Relaxed surfaces of Ba2CaH6 (Fm-3m)

Miller indices refer to the conventional cell with roughly a = 8.2 Å. A slab's termination, or an adsorbate's site, needn't be the most stable one. Unless it was free, the lattice is the bulk crystal's, which may come from another functional.

A (110) slab (8 Ba, 4 Ca and 24 H atoms), relaxed in r2SCAN with the first 14 atoms held:
36
Lattice="6.0127 0 0 0 8.5033 0 0 0 27.8694" pbc="T T F"
Ba 0 2.126 12.432
H 3.006 2.095 12.432
Ca 3.006 4.252 12.432
Ba 0 6.377 12.432
H 3.006 6.409 12.432
H 1.525 0 13.913
H 4.488 0 13.913
H 1.481 4.252 13.957
H 4.532 4.252 13.957
Ca 0 0 15.438
Ba 3.006 2.126 15.438
H 0 2.157 15.438
H 0 6.346 15.438
Ba 3.006 6.377 15.438
H 1.913 0 8.285
H 4.099 0 8.285
Ca 0 0 9.157
Ba 3.006 1.88 9.712
Ba 3.006 6.624 9.712
H 0 2.095 9.765
H 0 6.408 9.765
H 1.441 0 10.927
H 4.572 0 10.927
H 1.507 4.252 10.875
H 4.506 4.252 10.875
H 1.565 4.252 16.943
H 4.447 4.252 16.943
H 1.499 0 16.995
H 4.513 0 16.995
H 3.006 2.157 18.104
H 3.006 6.347 18.104
Ba 0 2.372 18.158
Ba 0 6.131 18.158
Ca 3.006 4.252 18.713
H 1.093 4.252 19.584
H 4.92 4.252 19.584

A (110) slab (8 Ba, 4 Ca and 24 H atoms), relaxed in r2SCAN with the first 18 atoms held:
36
Lattice="6.0127 0 0 0 8.5033 0 0 0 26.3443" pbc="T T F"
H 1.481 4.252 10.906
H 4.532 4.252 10.906
H 1.525 0 10.95
H 4.488 0 10.95
Ba 0 2.126 12.432
H 3.006 2.095 12.432
Ca 3.006 4.252 12.432
Ba 0 6.377 12.432
H 3.006 6.409 12.432
H 1.525 0 13.913
H 4.488 0 13.913
H 1.481 4.252 13.957
H 4.532 4.252 13.957
Ca 0 0 15.438
Ba 3.006 2.126 15.438
H 0 2.157 15.438
H 0 6.346 15.438
Ba 3.006 6.377 15.438
H 2.634 4.252 7.375
H 3.379 4.252 7.375
H 1.901 0 8.287
H 4.112 0 8.287
Ca 0 0 9.194
Ba 3.006 1.883 9.714
Ba 3.006 6.62 9.714
H 0 2.097 9.775
H 0 6.406 9.775
H 1.545 0 16.945
H 4.468 0 16.945
H 1.536 4.252 17.203
H 4.477 4.252 17.203
Ba 0 2.229 18.102
Ba 0 6.274 18.102
H 3.006 2.2 18.152
H 3.006 6.303 18.152
Ca 3.006 4.252 18.961

A (111) slab (6 Ba, 3 Ca and 18 H atoms), relaxed in r2SCAN with the first 9 atoms held:
27
Lattice="6.0127 0 0 -3.0064 5.2072 0 0 0 28.1093" pbc="T T F"
H 1.481 0.855 12.809
H 4.532 0.855 12.809
Ba 0 3.471 12.827
H 3.006 3.497 12.809
Ca 3.006 1.736 14.055
Ba 0 0 15.282
H -1.481 2.616 15.3
H 1.481 2.616 15.3
H 0 5.182 15.3
H 3.006 0.223 8.142
H 1.697 2.492 8.142
H 4.316 2.492 8.142
Ba 0 0 8.34
Ca 0 3.471 8.976
Ba 3.006 1.736 10.402
H 0 1.762 10.367
H -1.481 4.326 10.367
H 1.481 4.326 10.367
H 0 1.71 17.743
Ba 3.006 1.736 17.707
H -1.526 4.352 17.743
H 1.526 4.352 17.743
Ca 0 0 19.133
Ba 0 3.471 19.769
H 1.697 0.98 19.967
H 4.316 0.98 19.967
H 3.006 3.248 19.967

A (331) slab (12 Ba, 6 Ca and 36 H atoms), relaxed in r2SCAN with the first 26 atoms held:
54
Lattice="6.0127 0 0 3.0064 13.1045 0 0 0 28.5229" pbc="T T F"
H 3.006 2.729 11.83
Ba 6.013 2.759 11.823
H 4.488 9.306 11.802
H 7.538 9.306 11.802
H 1.481 5.178 12.82
H 4.532 5.178 12.82
Ba 3.006 11.725 12.798
H 6.013 11.755 12.791
Ca 6.013 9.656 13.286
H 1.525 1.03 13.752
H 4.488 1.03 13.752
Ba 3.006 7.587 13.774
H 6.013 7.557 13.781
Ba 3.006 3.449 14.749
H 6.013 3.479 14.742
H 4.488 10.006 14.771
H 7.538 10.006 14.771
Ca 6.013 1.379 15.237
H 1.481 5.857 15.703
H 4.532 5.857 15.703
H 3.006 12.385 15.732
Ba 6.013 12.415 15.725
H 1.525 1.729 16.721
H 4.488 1.729 16.721
H 3.006 8.307 16.693
Ba 6.013 8.277 16.7
H 4.924 12.855 8.272
H 7.101 12.855 8.272
Ca 3.006 13.045 9.117
Ba 3.006 1.9 9.218
H 6.013 2.12 9.192
H 1.252 4.452 10.089
H 4.76 4.452 10.089
Ba 6.013 11.351 10.095
H 3.006 11.135 10.18
H 1.451 0.338 10.828
H 4.562 0.338 10.828
Ca 3.006 4.866 11.223
Ba 6.013 6.682 11.196
H 3.006 7.013 11.196
H 3.006 4.023 17.327
Ba 6.013 4.353 17.327
Ca 3.006 6.169 17.3
H 4.562 10.697 17.695
H 7.464 10.697 17.695
H 6.013 13.005 18.343
H 4.76 6.583 18.434
H 7.265 6.583 18.434
Ba 3.006 12.789 18.428
H 6.013 8.915 19.33
Ba 3.006 9.136 19.305
Ca 6.013 11.095 19.406
H 4.095 11.284 20.251
H 7.931 11.284 20.251
